Relaxed structures: Fm-3m Pb(111) on P-4m2 HgCdTe2(100) [zincblende (110)]

11 cells of Pb(111) on 4 of HgCdTe2(100), with [2-31] along [010]; the film is strained by +5.0% and −1.9% in the plane and −1.5% along its normal. The learned potential PET-MAD placed the film on the substrate, for up to three pairs of terminations. DFT then relaxed up to 6 Å on each side of the interface, with the rest of the substrate held and the rest of the film rigid, and the same atoms of each slab alone.

The interface (Cd20Hg20Pb55Te40), relaxed in r2SCAN+rVV10:
135
Lattice="9.2178 0 0 0 13.1103 0 0 0 48" pbc="T T F"
Te 0.003 1.51 6.541
Te 4.612 1.51 6.541
Te 0.003 8.066 6.541
Te 4.612 8.066 6.541
Cd 2.307 2.846 7.362
Cd 6.916 2.846 7.362
Cd 2.307 9.401 7.362
Cd 6.916 9.401 7.362
Hg 0.003 0.12 8.965
Hg 4.612 0.12 8.965
Hg 0.003 6.675 8.965
Hg 4.612 6.675 8.965
Te 2.305 4.975 9.133
Te 6.914 4.975 9.133
Te 2.305 11.53 9.133
Te 6.914 11.53 9.133
Te 0 1.646 11.387
Te 4.609 1.646 11.387
Cd 2.304 3.278 11.387
Cd 6.913 3.278 11.387
Te 0 8.201 11.387
Te 4.609 8.201 11.387
Cd 2.304 9.833 11.387
Cd 6.913 9.833 11.387
Hg 0 0 13.691
Hg 4.609 0 13.691
Te 2.304 4.909 13.691
Te 6.913 4.909 13.691
Hg 0 6.555 13.691
Hg 4.609 6.555 13.691
Te 2.304 11.464 13.691
Te 6.913 11.464 13.691
Te 0 1.646 15.996
Te 4.609 1.646 15.996
Cd 2.304 3.278 15.996
Cd 6.913 3.278 15.996
Te 0 8.201 15.996
Te 4.609 8.201 15.996
Cd 2.304 9.833 15.996
Cd 6.913 9.833 15.996
Hg 0 0 18.3
Hg 4.609 0 18.3
Te 2.304 4.909 18.3
Te 6.913 4.909 18.3
Hg 0 6.555 18.3
Hg 4.609 6.555 18.3
Te 2.304 11.464 18.3
Te 6.913 11.464 18.3
Te 0 1.646 20.605
Te 4.609 1.646 20.605
Cd 2.304 3.278 20.605
Cd 6.913 3.278 20.605
Te 0 8.201 20.605
Te 4.609 8.201 20.605
Cd 2.304 9.833 20.605
Cd 6.913 9.833 20.605
Hg 0 0 22.909
Hg 4.609 0 22.909
Te 2.304 4.909 22.909
Te 6.913 4.909 22.909
Hg 0 6.555 22.909
Hg 4.609 6.555 22.909
Te 2.304 11.464 22.909
Te 6.913 11.464 22.909
Cd 2.337 3.185 25.13
Cd 2.38 9.781 25.145
Te 9.21 1.633 25.209
Cd 6.877 3.225 25.191
Te 4.631 8.141 25.25
Te 9.2 8.268 25.172
Te 4.614 1.552 25.258
Cd 6.84 9.884 25.263
Hg 9.083 6.08 26.882
Te 6.596 5.013 27.4
Te 2.236 4.78 27.495
Te 2.385 11.298 27.52
Te 7.144 11.514 27.551
Hg 4.625 0.241 27.855
Hg 0.103 0.59 27.879
Hg 4.398 7.257 28.014
Pb 1.136 2.873 29.739
Pb 2.751 9.155 29.741
Pb 8.653 10.141 30.086
Pb 4.402 1.829 30.304
Pb 7.132 4.064 30.279
Pb 5.382 11.113 30.27
Pb 0.366 6.675 30.398
Pb 7.688 0.624 30.517
Pb 3.784 5.229 30.531
Pb 6.306 7.817 30.462
Pb 1.84 12.609 30.456
Pb 4.108 13.003 33.044
Pb 0.629 1.038 33.147
Pb 9.126 4.64 33.116
Pb 5.801 5.81 33.147
Pb 2.347 6.974 33.068
Pb 1.627 10.578 33.091
Pb 7.388 11.578 33.087
Pb 3.097 3.368 33.188
Pb 8.363 8.189 33.153
Pb 4.832 9.226 33.159
Pb 6.604 2.191 33.296
Pb 6.07 0.227 35.952
Pb 2.718 1.419 35.952
Pb 8.584 2.611 35.952
Pb 5.232 3.803 35.952
Pb 1.88 4.995 35.952
Pb 7.746 6.187 35.952
Pb 4.394 7.378 35.952
Pb 1.042 8.57 35.952
Pb 6.908 9.762 35.952
Pb 3.556 10.954 35.952
Pb 0.204 12.146 35.952
Pb 8.119 0.593 38.836
Pb 4.767 1.785 38.836
Pb 1.415 2.977 38.836
Pb 7.281 4.169 38.836
Pb 3.929 5.361 38.836
Pb 0.577 6.552 38.836
Pb 6.443 7.744 38.836
Pb 3.091 8.936 38.836
Pb 8.957 10.128 38.836
Pb 5.605 11.32 38.836
Pb 2.253 12.512 38.836
Pb 0.94 0.975 41.529
Pb 6.805 2.167 41.529
Pb 3.453 3.358 41.529
Pb 0.102 4.55 41.529
Pb 5.967 5.742 41.529
Pb 2.615 6.934 41.529
Pb 8.481 8.126 41.529
Pb 5.129 9.318 41.529
Pb 1.777 10.51 41.529
Pb 7.643 11.701 41.529
Pb 4.291 12.893 41.529

The strained slab of Fm-3m Pb(111) alone (Pb55), relaxed in r2SCAN+rVV10:
55
Lattice="9.2178 0 0 0 13.1103 0 0 0 25.6" pbc="T T F"
Pb 7.842 0.552 7.304
Pb 4.491 1.742 7.304
Pb 1.139 2.934 7.303
Pb 7.005 4.125 7.304
Pb 3.651 5.323 7.302
Pb 0.299 6.515 7.302
Pb 6.166 7.704 7.303
Pb 2.816 8.893 7.303
Pb 8.682 10.086 7.303
Pb 5.33 11.279 7.304
Pb 1.976 12.471 7.303
Pb 0.683 0.999 9.957
Pb 6.549 2.191 9.958
Pb 3.197 3.385 9.955
Pb 9.064 4.576 9.956
Pb 5.712 5.767 9.956
Pb 2.359 6.959 9.957
Pb 8.225 8.152 9.957
Pb 4.873 9.344 9.957
Pb 1.523 10.535 9.956
Pb 7.389 11.726 9.957
Pb 4.036 12.918 9.957
Pb 6.12 0.115 12.791
Pb 2.768 1.307 12.791
Pb 8.634 2.498 12.791
Pb 5.282 3.69 12.791
Pb 1.93 4.882 12.791
Pb 7.796 6.074 12.791
Pb 4.444 7.266 12.791
Pb 1.092 8.458 12.791
Pb 6.958 9.649 12.791
Pb 3.606 10.841 12.791
Pb 0.254 12.033 12.791
Pb 8.169 0.481 15.674
Pb 4.817 1.672 15.674
Pb 1.465 2.864 15.674
Pb 7.331 4.056 15.674
Pb 3.979 5.248 15.674
Pb 0.627 6.44 15.674
Pb 6.493 7.632 15.674
Pb 3.141 8.823 15.674
Pb 9.007 10.015 15.674
Pb 5.655 11.207 15.674
Pb 2.303 12.399 15.674
Pb 0.989 0.862 18.367
Pb 6.855 2.054 18.367
Pb 3.503 3.246 18.367
Pb 0.151 4.438 18.367
Pb 6.017 5.63 18.367
Pb 2.665 6.822 18.367
Pb 8.531 8.013 18.367
Pb 5.179 9.205 18.367
Pb 1.827 10.397 18.367
Pb 7.693 11.589 18.367
Pb 4.341 12.781 18.367

The interface (Cd20Hg20Pb55Te40), relaxed in r2SCAN+rVV10:
135
Lattice="9.2178 0 0 0 13.1103 0 0 0 48" pbc="T T F"
Te 2.302 4.779 6.548
Te 6.911 4.779 6.548
Te 2.302 11.334 6.548
Te 6.911 11.334 6.548
Hg -0.001 6.106 7.346
Hg 4.608 6.106 7.346
Hg -0.001 12.661 7.346
Hg 4.608 12.661 7.346
Cd 2.307 3.359 8.988
Cd 6.915 3.359 8.988
Cd 2.307 9.914 8.988
Cd 6.915 9.914 8.988
Te 0.002 1.704 9.09
Te 4.611 1.704 9.09
Te 0.002 8.259 9.09
Te 4.611 8.259 9.09
Hg 0 0 11.37
Hg 4.609 0 11.37
Te 2.304 4.909 11.37
Te 6.913 4.909 11.37
Hg 0 6.555 11.37
Hg 4.609 6.555 11.37
Te 2.304 11.464 11.37
Te 6.913 11.464 11.37
Te 0 1.646 13.675
Te 4.609 1.646 13.675
Cd 2.304 3.278 13.675
Cd 6.913 3.278 13.675
Te 0 8.201 13.675
Te 4.609 8.201 13.675
Cd 2.304 9.833 13.675
Cd 6.913 9.833 13.675
Hg 0 0 15.979
Hg 4.609 0 15.979
Te 2.304 4.909 15.979
Te 6.913 4.909 15.979
Hg 0 6.555 15.979
Hg 4.609 6.555 15.979
Te 2.304 11.464 15.979
Te 6.913 11.464 15.979
Te 0 1.646 18.284
Te 4.609 1.646 18.284
Cd 2.304 3.278 18.284
Cd 6.913 3.278 18.284
Te 0 8.201 18.284
Te 4.609 8.201 18.284
Cd 2.304 9.833 18.284
Cd 6.913 9.833 18.284
Hg 0 0 20.588
Hg 4.609 0 20.588
Te 2.304 4.909 20.588
Te 6.913 4.909 20.588
Hg 0 6.555 20.588
Hg 4.609 6.555 20.588
Te 2.304 11.464 20.588
Te 6.913 11.464 20.588
Te 0 1.646 22.892
Te 4.609 1.646 22.892
Cd 2.304 3.278 22.892
Cd 6.913 3.278 22.892
Te 0 8.201 22.892
Te 4.609 8.201 22.892
Cd 2.304 9.833 22.892
Cd 6.913 9.833 22.892
Hg 0.029 6.453 25.065
Hg 0.059 13.035 25.116
Te 6.872 4.929 25.189
Hg 4.504 6.543 25.173
Te 2.33 11.392 25.247
Hg 4.616 13.062 25.186
Te 2.284 4.818 25.255
Te 6.934 11.424 25.251
Cd 6.842 3.038 27.24
Te 4.375 1.73 27.388
Te 9.146 1.459 27.487
Te 0.131 7.959 27.482
Te 4.664 8.139 27.485
Cd 7.056 9.695 27.495
Cd 2.326 9.856 27.659
Cd 2.037 3.54 27.816
Pb 0.618 5.496 29.857
Pb 8.13 12.646 30.026
Pb 4.807 0.614 30.262
Pb 3.9 4.381 30.334
Pb 6.451 6.619 30.313
Pb 5.565 10.377 30.318
Pb 2.203 11.464 30.252
Pb 7.292 3.285 30.394
Pb 3.147 7.678 30.379
Pb 8.768 9.279 30.41
Pb 1.488 1.803 30.553
Pb 8.549 7.19 33.044
Pb 5.128 8.247 33.045
Pb 1.797 9.537 33.023
Pb 6.819 1.192 33.065
Pb 3.524 2.388 33.117
Pb 0.07 3.572 33.06
Pb 5.998 4.77 33.104
Pb 2.533 5.811 33.11
Pb 7.525 10.747 33.123
Pb 0.8 13.039 33.123
Pb 4.278 11.843 33.179
Pb 2.954 0.353 35.907
Pb 8.82 1.545 35.907
Pb 5.468 2.736 35.907
Pb 2.116 3.928 35.907
Pb 7.982 5.12 35.907
Pb 4.63 6.312 35.907
Pb 1.278 7.504 35.907
Pb 7.144 8.696 35.907
Pb 3.792 9.888 35.907
Pb 0.441 11.079 35.907
Pb 6.306 12.271 35.907
Pb 5.003 0.719 38.79
Pb 1.651 1.911 38.79
Pb 7.517 3.102 38.79
Pb 4.165 4.294 38.79
Pb 0.813 5.486 38.79
Pb 6.679 6.678 38.79
Pb 3.327 7.87 38.79
Pb 9.193 9.062 38.79
Pb 5.841 10.253 38.79
Pb 2.489 11.445 38.79
Pb 8.355 12.637 38.79
Pb 7.042 1.1 41.484
Pb 3.69 2.292 41.484
Pb 0.338 3.484 41.484
Pb 6.204 4.676 41.484
Pb 2.852 5.868 41.484
Pb 8.718 7.059 41.484
Pb 5.366 8.251 41.484
Pb 2.014 9.443 41.484
Pb 7.88 10.635 41.484
Pb 4.528 11.827 41.484
Pb 1.176 13.019 41.484
